Relaxed structures from a DFT study of an adlayer of CH3O on Si-terminated NiSi2(111)

They can include metastable forms and reference structures, such as a clean host or a free molecule. Learned potentials proposed many of the starting structures, and made any amorphous part.

A slab (C9H27Ni36O9Si72), relaxed in rev-vdW-DF2 with the first 54 atoms held:
153
Lattice="11.5344 0 0 -5.7672 9.9891 0 0 0 27.5" pbc="T T F"
Si 0 2.22 6
Si 3.845 2.22 6
Si 7.69 2.22 6
Si -1.922 5.55 6
Si 1.922 5.55 6
Si 5.767 5.55 6
Si -3.845 8.879 6
Si 0 8.879 6
Si 3.845 8.879 6
Ni 1.922 1.11 6.785
Ni 5.767 1.11 6.785
Ni 9.612 1.11 6.785
Ni 0 4.44 6.785
Ni 3.845 4.44 6.785
Ni 7.69 4.44 6.785
Ni -1.922 7.769 6.785
Ni 1.922 7.769 6.785
Ni 5.767 7.769 6.785
Si 0 0 7.57
Si 3.845 0 7.57
Si 7.69 0 7.57
Si -1.922 3.33 7.57
Si 1.922 3.33 7.57
Si 5.767 3.33 7.57
Si -3.845 6.659 7.57
Si 0 6.659 7.57
Si 3.845 6.659 7.57
Si 1.922 1.11 9.139
Si 5.767 1.11 9.139
Si 9.612 1.11 9.139
Si 0 4.44 9.139
Si 3.845 4.44 9.139
Si 7.69 4.44 9.139
Si -1.922 7.769 9.139
Si 1.922 7.769 9.139
Si 5.767 7.769 9.139
Ni 0 0 9.924
Ni 3.845 0 9.924
Ni 7.69 0 9.924
Ni -1.922 3.33 9.924
Ni 1.922 3.33 9.924
Ni 5.767 3.33 9.924
Ni -3.845 6.659 9.924
Ni 0 6.659 9.924
Ni 3.845 6.659 9.924
Si 0 2.22 10.709
Si 3.845 2.22 10.709
Si 7.69 2.22 10.709
Si -1.922 5.55 10.709
Si 1.922 5.55 10.709
Si 5.767 5.55 10.709
Si -3.845 8.879 10.709
Si 0 8.879 10.709
Si 3.845 8.879 10.709
Si -1.9 3.314 12.305
Si 1.945 3.314 12.305
Si 5.79 3.314 12.305
Si -3.822 6.644 12.305
Si 0.023 6.644 12.305
Si 3.867 6.644 12.305
Si -5.745 9.973 12.305
Si -1.9 9.973 12.305
Si 1.945 9.973 12.305
Ni 0.022 2.204 13.024
Ni 3.867 2.204 13.024
Ni 7.712 2.204 13.024
Ni -1.9 5.534 13.024
Ni 1.945 5.534 13.024
Ni 5.789 5.534 13.024
Ni -3.823 8.863 13.024
Ni 0.022 8.863 13.024
Ni 3.867 8.863 13.024
Si 1.946 1.095 13.835
Si 5.791 1.095 13.835
Si 9.635 1.095 13.835
Si 0.023 4.424 13.835
Si 3.868 4.424 13.835
Si 7.713 4.424 13.835
Si -1.899 7.754 13.835
Si 1.946 7.754 13.835
Si 5.791 7.754 13.835
Si 0.058 2.187 15.525
Si 3.903 2.187 15.525
Si 7.748 2.187 15.525
Si -1.864 5.517 15.524
Si 1.98 5.517 15.524
Si 5.825 5.517 15.524
Si -3.787 8.847 15.525
Si 0.058 8.846 15.525
Si 3.903 8.846 15.525
Ni 1.981 1.077 16.081
Ni 5.825 1.077 16.082
Ni 9.67 1.077 16.081
Ni 0.058 4.407 16.081
Ni 3.903 4.406 16.081
Ni 7.748 4.406 16.081
Ni -1.864 7.736 16.081
Ni 1.981 7.736 16.081
Ni 5.826 7.736 16.081
Si -1.851 3.3 16.994
Si 1.993 3.3 16.994
Si 5.838 3.3 16.994
Si -3.774 6.63 16.994
Si 0.071 6.63 16.994
Si 3.916 6.63 16.993
Si -5.696 9.96 16.994
Si -1.851 9.959 16.994
Si 1.994 9.959 16.995
O 0.225 0.104 18.643
O 4.069 0.103 18.643
O 7.915 0.103 18.644
O -1.698 3.434 18.643
O 2.146 3.435 18.643
O 5.99 3.435 18.643
O -3.62 6.763 18.643
O 0.224 6.764 18.643
O 4.07 6.763 18.642
H 0.388 2.7 19.508
H 4.23 2.701 19.505
H 8.076 2.7 19.503
H -1.535 6.027 19.504
H 2.31 6.029 19.505
H 6.154 6.028 19.505
H -3.458 9.357 19.504
H 0.388 9.356 19.505
H 4.232 9.364 19.508
C 1.471 2.736 19.69
C 5.313 2.736 19.689
C 9.158 2.736 19.688
C -0.453 6.066 19.689
C 3.393 6.064 19.688
C 7.237 6.066 19.69
C -2.376 9.394 19.689
C 1.47 9.397 19.691
C 5.315 9.396 19.69
H 1.852 1.708 19.772
H 5.693 1.708 19.772
H 9.539 1.709 19.773
H -0.069 5.04 19.776
H 3.773 5.036 19.77
H 7.618 5.039 19.776
H -1.994 8.367 19.774
H 1.853 8.371 19.781
H 5.693 8.367 19.772
H 1.671 3.28 20.627
H 5.511 3.281 20.626
H 9.355 3.282 20.625
H -0.258 6.614 20.626
H 3.593 6.609 20.626
H 7.433 6.614 20.626
H -2.179 9.941 20.626
H 1.663 9.947 20.626
H 5.517 9.94 20.627

A slab (C9H27Ni36O9Si72), relaxed in rev-vdW-DF2 with the first 54 atoms held:
153
Lattice="11.5344 0 0 -5.7672 9.9891 0 0 0 27.5" pbc="T T F"
Si 0 2.22 6
Si 3.845 2.22 6
Si 7.69 2.22 6
Si -1.922 5.55 6
Si 1.922 5.55 6
Si 5.767 5.55 6
Si -3.845 8.879 6
Si 0 8.879 6
Si 3.845 8.879 6
Ni 1.922 1.11 6.785
Ni 5.767 1.11 6.785
Ni 9.612 1.11 6.785
Ni 0 4.44 6.785
Ni 3.845 4.44 6.785
Ni 7.69 4.44 6.785
Ni -1.922 7.769 6.785
Ni 1.922 7.769 6.785
Ni 5.767 7.769 6.785
Si 0 0 7.57
Si 3.845 0 7.57
Si 7.69 0 7.57
Si -1.922 3.33 7.57
Si 1.922 3.33 7.57
Si 5.767 3.33 7.57
Si -3.845 6.659 7.57
Si 0 6.659 7.57
Si 3.845 6.659 7.57
Si 1.922 1.11 9.139
Si 5.767 1.11 9.139
Si 9.612 1.11 9.139
Si 0 4.44 9.139
Si 3.845 4.44 9.139
Si 7.69 4.44 9.139
Si -1.922 7.769 9.139
Si 1.922 7.769 9.139
Si 5.767 7.769 9.139
Ni 0 0 9.924
Ni 3.845 0 9.924
Ni 7.69 0 9.924
Ni -1.922 3.33 9.924
Ni 1.922 3.33 9.924
Ni 5.767 3.33 9.924
Ni -3.845 6.659 9.924
Ni 0 6.659 9.924
Ni 3.845 6.659 9.924
Si 0 2.22 10.709
Si 3.845 2.22 10.709
Si 7.69 2.22 10.709
Si -1.922 5.55 10.709
Si 1.922 5.55 10.709
Si 5.767 5.55 10.709
Si -3.845 8.879 10.709
Si 0 8.879 10.709
Si 3.845 8.879 10.709
Si -1.895 3.315 12.305
Si 1.947 3.31 12.305
Si 5.795 3.317 12.305
Si -3.817 6.646 12.305
Si 0.028 6.645 12.305
Si 3.87 6.639 12.305
Si -5.742 9.969 12.305
Si -1.895 9.976 12.305
Si 1.95 9.975 12.305
Ni 0.025 2.197 13.025
Ni 3.874 2.206 13.025
Ni 7.719 2.207 13.024
Ni -1.892 5.536 13.024
Ni 1.948 5.527 13.025
Ni 5.796 5.535 13.025
Ni -3.816 8.865 13.025
Ni 0.03 8.866 13.024
Ni 3.87 8.857 13.024
Si 1.95 1.097 13.836
Si 5.795 1.098 13.831
Si 9.635 1.089 13.832
Si 0.023 4.419 13.832
Si 3.872 4.426 13.837
Si 7.717 4.428 13.831
Si 1.946 7.749 13.831
Si -1.895 7.758 13.831
Si 5.795 7.756 13.836
Si 0.035 2.175 15.522
Si 3.891 2.197 15.525
Si 7.749 2.218 15.522
Si -1.863 5.548 15.522
Si 1.958 5.504 15.523
Si 5.813 5.527 15.526
Si 3.88 8.834 15.521
Si -3.799 8.857 15.526
Si 0.06 8.877 15.522
Ni 1.972 1.087 16.084
Ni 5.83 1.11 16.077
Ni 9.644 1.06 16.078
Ni 0.033 4.389 16.078
Ni 3.894 4.416 16.084
Ni 7.752 4.44 16.076
Ni 1.955 7.719 16.077
Ni 5.816 7.747 16.083
Ni -1.86 7.77 16.076
Si -1.889 3.301 16.99
Si 1.956 3.317 16.995
Si 5.816 3.321 16.985
Si 0.034 6.63 16.989
Si 3.879 6.648 16.994
Si -3.796 6.652 16.985
Si -5.734 9.977 16.994
Si -1.874 9.981 16.985
Si 1.957 9.959 16.991
O 11.399 0.067 18.646
O 3.847 0.185 18.638
O 9.426 3.229 18.637
O 1.79 3.397 18.647
O 5.773 3.513 18.637
O -0.185 6.558 18.637
O 3.711 6.727 18.646
O -3.841 6.844 18.638
O 1.739 9.882 18.638
H 5.856 1.607 19.489
H 3.337 2.294 19.527
H 7.771 4.943 19.5
H 5.26 5.626 19.524
H -1.835 8.269 19.491
H -4.349 8.957 19.518
H 1.569 0.749 19.635
H 9.143 0.808 19.558
H -0.467 4.137 19.559
H 3.499 4.075 19.63
H 5.419 7.407 19.63
H 1.454 7.468 19.559
H -0.521 2.354 19.673
C 6.239 2.623 19.654
H 7.34 2.597 19.663
C 2.787 3.238 19.658
C -1.13 3.27 19.679
H 1.404 5.685 19.671
H -2.273 5.926 19.661
C -3.373 5.957 19.657
C 0.793 6.599 19.679
C 4.709 6.569 19.657
H 3.326 9.015 19.68
C -1.454 9.285 19.656
H -0.354 9.261 19.668
C -4.904 9.896 19.656
C 2.715 9.929 19.681
H 7.936 0.018 20.635
H 5.873 3.007 20.619
H 2.267 3.228 20.63
H -1.675 3.345 20.634
H 7.8 6.35 20.621
H 4.188 6.557 20.628
H 0.249 6.672 20.634
H -1.825 9.67 20.619
H -5.426 9.876 20.627

A slab (C9H27Ni36O9Si72), relaxed in rev-vdW-DF2 with the first 54 atoms held:
153
Lattice="11.5344 0 0 -5.7672 9.9891 0 0 0 27.5" pbc="T T F"
Si 0 2.22 6
Si 3.845 2.22 6
Si 7.69 2.22 6
Si -1.922 5.55 6
Si 1.922 5.55 6
Si 5.767 5.55 6
Si -3.845 8.879 6
Si 0 8.879 6
Si 3.845 8.879 6
Ni 1.922 1.11 6.785
Ni 5.767 1.11 6.785
Ni 9.612 1.11 6.785
Ni 0 4.44 6.785
Ni 3.845 4.44 6.785
Ni 7.69 4.44 6.785
Ni -1.922 7.769 6.785
Ni 1.922 7.769 6.785
Ni 5.767 7.769 6.785
Si 0 0 7.57
Si 3.845 0 7.57
Si 7.69 0 7.57
Si -1.922 3.33 7.57
Si 1.922 3.33 7.57
Si 5.767 3.33 7.57
Si -3.845 6.659 7.57
Si 0 6.659 7.57
Si 3.845 6.659 7.57
Si 1.922 1.11 9.139
Si 5.767 1.11 9.139
Si 9.612 1.11 9.139
Si 0 4.44 9.139
Si 3.845 4.44 9.139
Si 7.69 4.44 9.139
Si -1.922 7.769 9.139
Si 1.922 7.769 9.139
Si 5.767 7.769 9.139
Ni 0 0 9.924
Ni 3.845 0 9.924
Ni 7.69 0 9.924
Ni -1.922 3.33 9.924
Ni 1.922 3.33 9.924
Ni 5.767 3.33 9.924
Ni -3.845 6.659 9.924
Ni 0 6.659 9.924
Ni 3.845 6.659 9.924
Si 0 2.22 10.709
Si 3.845 2.22 10.709
Si 7.69 2.22 10.709
Si -1.922 5.55 10.709
Si 1.922 5.55 10.709
Si 5.767 5.55 10.709
Si -3.845 8.879 10.709
Si 0 8.879 10.709
Si 3.845 8.879 10.709
Si -1.897 3.31 12.305
Si 1.95 3.316 12.305
Si 5.795 3.315 12.305
Si -3.817 6.645 12.305
Si 0.025 6.639 12.305
Si 3.872 6.646 12.305
Si -5.74 9.976 12.305
Si -1.895 9.975 12.305
Si 1.947 9.969 12.305
Ni 0.029 2.206 13.025
Ni 3.874 2.206 13.024
Ni 7.715 2.197 13.025
Ni -1.897 5.527 13.025
Ni 1.951 5.535 13.025
Ni 5.797 5.536 13.024
Ni -3.815 8.866 13.024
Ni 0.025 8.856 13.025
Ni 3.874 8.865 13.025
Si 1.95 1.098 13.831
Si 5.791 1.089 13.832
Si 9.639 1.097 13.836
Si 0.027 4.426 13.836
Si 3.872 4.428 13.831
Si 7.713 4.419 13.832
Si -1.899 7.748 13.832
Si 1.95 7.756 13.836
Si 5.795 7.758 13.831
Si 0.045 2.197 15.526
Si 3.904 2.217 15.522
Si 7.724 2.174 15.522
Si -1.888 5.504 15.522
Si 1.968 5.526 15.526
Si 5.826 5.547 15.522
Si 0.035 8.834 15.522
Si -3.786 8.877 15.522
Si 3.89 8.856 15.525
Ni 1.984 1.109 16.076
Ni 5.799 1.059 16.077
Ni 9.661 1.087 16.083
Ni 0.049 4.416 16.084
Ni 3.907 4.439 16.076
Ni 7.722 4.389 16.077
Ni -1.89 7.719 16.077
Ni 1.971 7.746 16.084
Ni 5.829 7.769 16.076
Si -1.89 3.317 16.995
Si 1.971 3.321 16.985
Si 5.801 3.3 16.99
Si -3.811 6.63 16.99
Si 0.033 6.647 16.994
Si 3.893 6.651 16.985
Si -5.719 9.981 16.985
Si -1.889 9.959 16.989
Si 1.955 9.977 16.994
O 7.555 0.068 18.646
O 0.002 0.184 18.637
O 5.582 3.227 18.637
O 9.477 3.395 18.646
O 1.924 3.513 18.637
O 7.504 6.557 18.637
O -0.135 6.726 18.646
O 3.847 6.844 18.637
O -2.108 9.886 18.637
H 2.008 1.609 19.494
H -0.507 2.294 19.523
H 3.929 4.939 19.493
H 1.415 5.623 19.521
H 5.854 8.268 19.493
H 3.338 8.955 19.521
H 9.261 0.747 19.634
H 5.298 0.808 19.559
H -0.351 4.075 19.634
H 7.222 4.135 19.559
H 1.572 7.404 19.633
H -2.391 7.467 19.559
H 7.169 2.353 19.675
C 2.392 2.625 19.655
H 3.492 2.599 19.663
C -1.06 3.236 19.658
C 6.559 3.268 19.68
H -2.443 5.684 19.674
H 5.415 5.927 19.662
C 4.315 5.955 19.655
C -3.053 6.599 19.679
C 0.863 6.566 19.657
H -0.519 9.014 19.673
C -5.297 9.285 19.655
H -4.197 9.26 19.665
C -1.13 9.929 19.679
C 2.785 9.896 19.657
H 4.092 0.014 20.634
H 2.025 3.012 20.62
H -1.582 3.22 20.628
H 6.015 3.344 20.634
H 3.949 6.343 20.619
H 0.341 6.549 20.628
H -3.598 6.675 20.634
H 5.869 9.671 20.62
H 2.263 9.879 20.628

A slab (C10H30Ni36O10Si72), relaxed in rev-vdW-DF2 with the first 54 atoms held:
158
Lattice="11.5344 0 0 -5.7672 9.9891 0 0 0 27.5" pbc="T T F"
Si 0 2.22 6
Si 3.845 2.22 6
Si 7.69 2.22 6
Si -1.922 5.55 6
Si 1.922 5.55 6
Si 5.767 5.55 6
Si -3.845 8.879 6
Si 0 8.879 6
Si 3.845 8.879 6
Ni 1.922 1.11 6.785
Ni 5.767 1.11 6.785
Ni 9.612 1.11 6.785
Ni 0 4.44 6.785
Ni 3.845 4.44 6.785
Ni 7.69 4.44 6.785
Ni -1.922 7.769 6.785
Ni 1.922 7.769 6.785
Ni 5.767 7.769 6.785
Si 0 0 7.57
Si 3.845 0 7.57
Si 7.69 0 7.57
Si -1.922 3.33 7.57
Si 1.922 3.33 7.57
Si 5.767 3.33 7.57
Si -3.845 6.659 7.57
Si 0 6.659 7.57
Si 3.845 6.659 7.57
Si 1.922 1.11 9.139
Si 5.767 1.11 9.139
Si 9.612 1.11 9.139
Si 0 4.44 9.139
Si 3.845 4.44 9.139
Si 7.69 4.44 9.139
Si -1.922 7.769 9.139
Si 1.922 7.769 9.139
Si 5.767 7.769 9.139
Ni 0 0 9.924
Ni 3.845 0 9.924
Ni 7.69 0 9.924
Ni -1.922 3.33 9.924
Ni 1.922 3.33 9.924
Ni 5.767 3.33 9.924
Ni -3.845 6.659 9.924
Ni 0 6.659 9.924
Ni 3.845 6.659 9.924
Si 0 2.22 10.709
Si 3.845 2.22 10.709
Si 7.69 2.22 10.709
Si -1.922 5.55 10.709
Si 1.922 5.55 10.709
Si 5.767 5.55 10.709
Si -3.845 8.879 10.709
Si 0 8.879 10.709
Si 3.845 8.879 10.709
Si 7.715 -0.001 12.299
Si -1.901 3.315 12.284
Si 1.951 3.299 12.302
Si 5.785 3.307 12.303
Si -3.825 6.638 12.296
Si 0.035 6.63 12.295
Si 3.869 6.651 12.32
Si -5.747 9.986 12.296
Si -1.897 9.973 12.298
Ni 0.015 2.208 13.033
Ni 3.871 2.186 13.03
Ni 7.716 2.213 13.036
Ni -1.894 5.533 12.996
Ni 1.951 5.509 13.037
Ni 5.794 5.518 13.036
Ni -3.825 8.873 13.023
Ni 0.032 8.862 13.024
Ni 3.866 8.905 13.075
Si -1.903 7.748 13.805
Si 1.943 7.737 13.789
Si 5.796 7.745 13.782
Si 1.934 1.108 13.869
Si 5.798 1.099 13.855
Si 9.635 1.13 13.923
Si 0.017 4.419 13.887
Si 3.875 4.398 13.868
Si 7.727 4.424 13.891
Si -1.879 5.538 15.393
Si 3.895 2.142 15.535
Si 0.019 2.209 15.479
Si 7.734 2.208 15.48
Si 1.968 5.432 15.546
Si 5.84 5.471 15.545
Si -3.789 8.841 15.482
Si 0.041 8.798 15.474
Si 3.885 8.828 15.561
Ni 1.978 7.648 16.018
Ni 5.825 7.701 16.007
Ni 5.816 1.034 16.105
Ni 1.955 1.085 16.122
Ni 3.918 4.34 16.122
Ni -1.891 7.725 16.053
Ni 9.633 1.041 16.194
Ni -0.011 4.405 16.171
Ni 7.799 4.415 16.176
Si 3.931 6.567 16.946
Si 1.9 9.846 16.903
Si -5.676 9.895 16.888
Si 5.872 3.239 17.026
Si -3.783 6.666 17.032
Si -0.007 6.653 16.973
Si -1.889 9.905 17.017
Si 1.937 3.305 17.075
Si -1.869 3.865 17.505
O 9.736 2.207 17.97
O 2.091 9.538 18.529
O 5.563 9.751 18.512
O 4.016 6.395 18.597
O -0.054 6.968 18.61
O 7.42 6.96 18.635
O 5.965 3.032 18.688
O 1.774 3.402 18.747
O -1.933 9.649 18.665
O -2.025 4.635 18.974
H 1.89 7.333 19.235
C 9.478 1.818 19.337
H 3.779 3.251 19.341
H 9.412 0.732 19.358
H 6.687 0.954 19.53
H 0.853 1.25 19.52
H 5.62 4.941 19.482
H 1.312 5.658 19.476
C 1.03 6.716 19.505
H -2.235 7.239 19.518
H 3.849 8.259 19.539
H -4.187 9.601 19.538
C 0.639 0.17 19.576
H 4.684 1.352 19.552
C 6.255 4.06 19.647
H 7.311 4.356 19.574
H 0.319 9.252 19.561
C 1.213 9.887 19.597
C 3.923 0.585 19.741
H 8.539 2.269 19.686
C 2.819 3.641 19.697
C 4.34 7.285 19.666
H 5.427 7.43 19.706
C -3.285 7.067 19.789
H 2.959 1.079 19.904
H -0.233 4.136 19.946
H 2.937 4.718 19.873
H -1.224 2.144 19.97
C -1.213 4.598 20.142
H -3.375 6.151 20.39
H -3.647 7.913 20.393
H -1.059 5.626 20.492
H 0.696 6.975 20.522
H 1.752 9.714 20.543
H -5.647 9.937 20.524
H 4.188 0.019 20.649
H 2.542 3.144 20.641
H 6.053 3.64 20.646
H 3.991 6.811 20.6
H -1.734 4.035 20.935

A slab (C10H30Ni36O10Si72), relaxed in rev-vdW-DF2 with the first 54 atoms held:
158
Lattice="11.5344 0 0 -5.7672 9.9891 0 0 0 27.5" pbc="T T F"
Si 0 2.22 6
Si 3.845 2.22 6
Si 7.69 2.22 6
Si -1.922 5.55 6
Si 1.922 5.55 6
Si 5.767 5.55 6
Si -3.845 8.879 6
Si 0 8.879 6
Si 3.845 8.879 6
Ni 1.922 1.11 6.785
Ni 5.767 1.11 6.785
Ni 9.612 1.11 6.785
Ni 0 4.44 6.785
Ni 3.845 4.44 6.785
Ni 7.69 4.44 6.785
Ni -1.922 7.769 6.785
Ni 1.922 7.769 6.785
Ni 5.767 7.769 6.785
Si 0 0 7.57
Si 3.845 0 7.57
Si 7.69 0 7.57
Si -1.922 3.33 7.57
Si 1.922 3.33 7.57
Si 5.767 3.33 7.57
Si -3.845 6.659 7.57
Si 0 6.659 7.57
Si 3.845 6.659 7.57
Si 1.922 1.11 9.139
Si 5.767 1.11 9.139
Si 9.612 1.11 9.139
Si 0 4.44 9.139
Si 3.845 4.44 9.139
Si 7.69 4.44 9.139
Si -1.922 7.769 9.139
Si 1.922 7.769 9.139
Si 5.767 7.769 9.139
Ni 0 0 9.924
Ni 3.845 0 9.924
Ni 7.69 0 9.924
Ni -1.922 3.33 9.924
Ni 1.922 3.33 9.924
Ni 5.767 3.33 9.924
Ni -3.845 6.659 9.924
Ni 0 6.659 9.924
Ni 3.845 6.659 9.924
Si 0 2.22 10.709
Si 3.845 2.22 10.709
Si 7.69 2.22 10.709
Si -1.922 5.55 10.709
Si 1.922 5.55 10.709
Si 5.767 5.55 10.709
Si -3.845 8.879 10.709
Si 0 8.879 10.709
Si 3.845 8.879 10.709
Si -1.895 3.314 12.284
Si 1.95 3.304 12.302
Si 5.789 3.304 12.303
Si -3.828 6.631 12.293
Si 0.024 6.642 12.294
Si 3.865 6.65 12.32
Si -5.738 9.972 12.298
Si -1.899 9.972 12.3
Si 1.949 9.985 12.301
Ni 0.024 2.196 13.025
Ni 3.869 2.191 13.031
Ni 7.725 2.214 13.034
Ni -1.901 5.537 12.995
Ni 1.937 5.521 13.033
Ni 5.79 5.512 13.038
Ni -3.813 8.855 13.033
Ni 0.024 8.87 13.026
Ni 3.869 8.898 13.073
Si 5.803 1.104 13.846
Si 3.862 4.405 13.848
Si 1.936 7.746 13.8
Si 5.797 7.739 13.785
Si 1.941 1.092 13.853
Si 9.64 1.123 13.916
Si 0.008 4.412 13.859
Si 7.725 4.425 13.897
Si -1.889 7.74 13.858
Si -1.881 5.526 15.391
Si 3.892 2.15 15.535
Si 0.048 2.177 15.467
Si 7.757 2.209 15.477
Si 1.928 5.465 15.526
Si 5.817 5.453 15.546
Si -3.768 8.789 15.495
Si 0.033 8.826 15.496
Si 3.892 8.82 15.561
Ni 1.958 7.696 16.033
Ni 5.822 7.671 16.009
Ni 1.983 1.033 16.102
Ni 5.825 1.073 16.091
Ni -0.027 4.37 16.126
Ni 3.86 4.361 16.095
Ni -1.849 7.698 16.131
Ni 9.666 1.031 16.186
Ni 7.789 4.413 16.186
Si 3.885 6.576 16.945
Si -5.658 9.87 16.874
Si 1.91 9.89 16.909
Si 1.919 3.264 17.02
Si 5.831 3.278 17.005
Si 0.062 6.563 17.003
Si -1.857 9.904 17.029
Si -3.787 6.648 17.052
Si -1.885 3.861 17.512
O 9.641 2.194 17.953
O 5.632 9.682 18.5
O 0.336 6.333 18.626
O 3.857 6.425 18.596
O 2.11 9.75 18.558
O 1.731 3.159 18.683
O 5.743 3.177 18.668
O 7.387 6.954 18.654
O -1.769 9.754 18.697
O -2.01 4.604 19
C 9.774 1.822 19.34
H 9.675 0.74 19.403
H 2.957 1.437 19.393
H 6.971 1.45 19.398
H 1.526 7.831 19.428
H -4.032 9.458 19.359
H 3.516 3.897 19.489
H 7.299 4.261 19.54
H 5.712 5.091 19.508
H -2.259 7.188 19.514
H 3.75 8.295 19.529
C 7.119 0.381 19.596
C 3.828 0.825 19.649
C 6.212 4.121 19.634
C -4.992 9.944 19.556
H 0.937 1.036 19.674
H 4.71 1.475 19.675
H -0.776 2.128 19.712
C 2.433 3.921 19.672
H 2.095 4.964 19.661
C 0.621 7.26 19.661
C 4.194 7.3 19.671
H 5.286 7.398 19.742
H 0.373 9.89 19.68
C -3.304 7.006 19.798
H -0.225 7.952 19.807
H 8.985 2.314 19.921
H -0.178 4.247 19.956
C -1.195 4.598 20.169
H -3.377 6.064 20.359
H -3.647 7.825 20.446
H 7.671 0.248 20.541
H -5.428 9.538 20.484
H 3.673 0.359 20.637
H 5.975 3.712 20.631
H -1.142 5.618 20.566
H 0.782 6.691 20.591
H 3.799 6.845 20.594
H 2.215 3.465 20.653
H -1.657 3.956 20.938

A slab (C10H30Ni36O10Si72), relaxed in rev-vdW-DF2 with the first 54 atoms held:
158
Lattice="11.5344 0 0 -5.7672 9.9891 0 0 0 27.5" pbc="T T F"
Si 0 2.22 6
Si 3.845 2.22 6
Si 7.69 2.22 6
Si -1.922 5.55 6
Si 1.922 5.55 6
Si 5.767 5.55 6
Si -3.845 8.879 6
Si 0 8.879 6
Si 3.845 8.879 6
Ni 1.922 1.11 6.785
Ni 5.767 1.11 6.785
Ni 9.612 1.11 6.785
Ni 0 4.44 6.785
Ni 3.845 4.44 6.785
Ni 7.69 4.44 6.785
Ni -1.922 7.769 6.785
Ni 1.922 7.769 6.785
Ni 5.767 7.769 6.785
Si 0 0 7.57
Si 3.845 0 7.57
Si 7.69 0 7.57
Si -1.922 3.33 7.57
Si 1.922 3.33 7.57
Si 5.767 3.33 7.57
Si -3.845 6.659 7.57
Si 0 6.659 7.57
Si 3.845 6.659 7.57
Si 1.922 1.11 9.139
Si 5.767 1.11 9.139
Si 9.612 1.11 9.139
Si 0 4.44 9.139
Si 3.845 4.44 9.139
Si 7.69 4.44 9.139
Si -1.922 7.769 9.139
Si 1.922 7.769 9.139
Si 5.767 7.769 9.139
Ni 0 0 9.924
Ni 3.845 0 9.924
Ni 7.69 0 9.924
Ni -1.922 3.33 9.924
Ni 1.922 3.33 9.924
Ni 5.767 3.33 9.924
Ni -3.845 6.659 9.924
Ni 0 6.659 9.924
Ni 3.845 6.659 9.924
Si 0 2.22 10.709
Si 3.845 2.22 10.709
Si 7.69 2.22 10.709
Si -1.922 5.55 10.709
Si 1.922 5.55 10.709
Si 5.767 5.55 10.709
Si -3.845 8.879 10.709
Si 0 8.879 10.709
Si 3.845 8.879 10.709
Si -1.889 3.316 12.297
Si 1.943 3.318 12.298
Si 5.792 3.307 12.3
Si -3.813 6.63 12.304
Si 3.868 6.63 12.301
Si 0.03 6.65 12.285
Si -5.747 9.98 12.322
Si -1.905 9.971 12.295
Si 1.949 9.972 12.296
Ni 3.869 2.204 13.027
Ni 7.72 2.205 13.026
Ni -1.872 5.529 13.025
Ni 1.938 5.533 13.031
Ni 5.795 5.515 13.03
Ni -3.815 8.845 13.034
Ni 3.855 8.847 13.031
Ni 0.023 8.88 13.002
Ni 0.025 2.232 13.075
Si 1.953 1.085 13.806
Si 9.628 1.083 13.822
Si 3.853 4.426 13.847
Si 7.737 4.428 13.824
Si 5.783 7.74 13.806
Si 5.795 1.099 13.855
Si -1.881 7.741 13.862
Si 1.927 7.746 13.877
Si 0.037 4.439 13.951
Si 0.037 8.888 15.399
Si 3.895 2.159 15.495
Si 7.721 2.173 15.5
Si -1.83 5.503 15.473
Si 1.947 5.519 15.482
Si 5.809 5.482 15.515
Si -3.788 8.776 15.521
Si 3.836 8.807 15.531
Si 0.046 2.15 15.578
Ni 1.973 1.009 16.04
Ni 5.779 7.699 16.04
Ni 9.636 1.03 16.061
Ni 5.815 1.085 16.127
Ni 3.886 4.389 16.091
Ni 7.758 4.414 16.06
Ni -1.813 7.698 16.134
Ni 0.069 4.322 16.246
Ni 1.872 7.73 16.153
Si 9.576 3.213 16.937
Si -1.871 9.899 16.948
Si 5.805 9.901 16.939
Si 2.065 3.182 16.976
Si 5.828 3.324 17.016
Si -3.813 6.623 16.963
Si 3.838 6.628 16.982
Si 1.931 9.938 17.052
Si 0.015 7.192 17.534
O 0.048 5.522 17.963
O 2.048 2.985 18.642
O 9.447 3.338 18.593
O 3.636 6.713 18.63
O 7.493 6.871 18.593
O -2.071 9.843 18.598
O 5.64 9.851 18.591
O 7.738 0.151 18.706
O 5.818 3.61 18.666
H 4.205 1.825 19.023
O 0.157 7.92 19.012
C 0.022 5.136 19.348
H 6.96 2.017 19.419
H -0.528 2.19 19.398
H 0.26 4.076 19.4
H 2.601 4.864 19.395
H 8.501 5.214 19.371
C 4.271 0.826 19.462
H 5.328 0.589 19.642
H 1.415 0.864 19.575
H 9.359 1.554 19.643
C 9.962 2.465 19.597
H 3.798 3.581 19.62
C 2.723 3.797 19.613
H 5.144 5.64 19.593
H 5.336 7.423 19.602
H -4.252 9.062 19.607
H 3.716 9.367 19.554
C -4.935 9.923 19.647
C 6.543 2.984 19.727
C -3.515 6.148 19.694
C 4.612 6.6 19.667
H 2.257 8.344 19.722
C 2.63 9.373 19.72
H -0.973 5.315 19.772
H 0.778 5.71 19.896
H 7.359 3.638 20.054
H -2.79 6.774 20.234
H -1.509 8.319 20.182
C -0.449 8.05 20.281
H 3.717 0.815 20.416
H 7.194 5.906 20.384
H 5.848 2.835 20.572
H -1.63 2.995 20.562
H 2.29 3.562 20.598
H 4.074 6.652 20.628
H -5.498 9.91 20.595
H 2.407 9.857 20.686
H 0.07 8.853 20.826
H -0.357 7.127 20.873
